Relaxed crystal structures

NaTa3O8 (Ibam), relaxed in r2SCAN:
{"group": "Ibam", "cell": {"a": 7.244, "b": 10.411, "c": 7.024}, "sites": [["Na", "4a", 0, 0, 0.25], ["Ta", "4b", 0.5, 0, 0.25], ["Ta", "8j", 0.2395, 0.2628, 0], ["O", "8j", 0.0112, 0.8272, 0], ["O", "8j", 0.115, 0.4298, 0], ["O", "16k", 0.1947, 0.358, 0.2968]]}

FeTa2O6 (P42/mnm), relaxed in r2SCAN:
{"group": "P4_2/mnm", "cell": {"a": 4.772, "c": 9.123}, "sites": [["Fe", "2a", 0, 0, 0], ["Ta", "4e", 0, 0, 0.3299], ["O", "4f", 0.3099, 0.3099, 0], ["O", "8j", 0.2932, 0.2932, 0.3221]]}

ErTaO4 (C2/c), relaxed in r2SCAN:
{"group": "C2/c", "cell": {"a": 6.944, "b": 10.861, "c": 5.038, "beta": 130.93}, "sites": [["Er", "4e", 0, 0.1311, 0.25], ["Ta", "4e", 0, 0.603, 0.25], ["O", "8f", 0.1598, 0.289, 0.6605], ["O", "8f", 0.2452, 0.4687, 0.2148]]}

Mg4Ta2O9 (P-3c1), relaxed in r2SCAN:
{"group": "P-3c1", "cell": {"a": 5.156, "c": 14.03}, "sites": [["Mg", "4d", "1/3", "2/3", 0.0162], ["Mg", "4d", "1/3", "2/3", 0.3094], ["Ta", "4c", 0, 0, 0.1426], ["O", "6f", 0.2885, 0, 0.25], ["O", "12g", 0.0287, 0.3467, 0.9153]]}

Zn3Ta2O8 (C2/c), relaxed in r2SCAN:
{"group": "C2/c", "cell": {"a": 8.866, "b": 8.41, "c": 9.504, "beta": 116.1}, "sites": [["Zn", "4e", 0, 0.2378, 0.25], ["Zn", "8f", 0.1579, 0.4778, 0.9954], ["Ta", "8f", 0.0813, 0.1424, 0.6272], ["O", "8f", 0.04, 0.1014, 0.1045], ["O", "8f", 0.0548, 0.3639, 0.5905], ["O", "8f", 0.15, 0.1345, 0.8552], ["O", "8f", 0.1968, 0.3767, 0.3547]]}

Zn4Ta2O9 (P-3c1), relaxed in r2SCAN:
{"group": "P-3c1", "cell": {"a": 5.172, "c": 14.152}, "sites": [["Zn", "4d", "1/3", "2/3", 0.0159], ["Zn", "4d", "1/3", "2/3", 0.3011], ["Ta", "4c", 0, 0, 0.1408], ["O", "6f", 0.2859, 0, 0.25], ["O", "12g", 0.022, 0.3415, 0.9158]]}

LiTa3O8 (C2/c), relaxed in r2SCAN:
{"group": "C2/c", "cell": {"a": 9.429, "b": 11.565, "c": 5.045, "beta": 90.95}, "sites": [["Li", "4e", 0, 0.1571, 0.25], ["Ta", "4e", 0, 0.6692, 0.25], ["Ta", "8f", 0.2406, 0.0868, 0.7463], ["O", "8f", 0.1167, 0.197, 0.6048], ["O", "8f", 0.1166, 0.3219, 0.0754], ["O", "8f", 0.1325, 0.4365, 0.5817], ["O", "8f", 0.1461, 0.0491, 0.0639]]}

BiTaO4 (Pnna), relaxed in r2SCAN:
{"group": "Pnna", "cell": {"a": 5.66, "b": 11.801, "c": 4.985}, "sites": [["Bi", "4c", 0.25, 0, 0.2209], ["Ta", "4d", 0.6361, 0.25, 0.25], ["O", "8e", 0.0849, 0.0977, 0.9123], ["O", "8e", 0.1435, 0.6959, 0.0058]]}
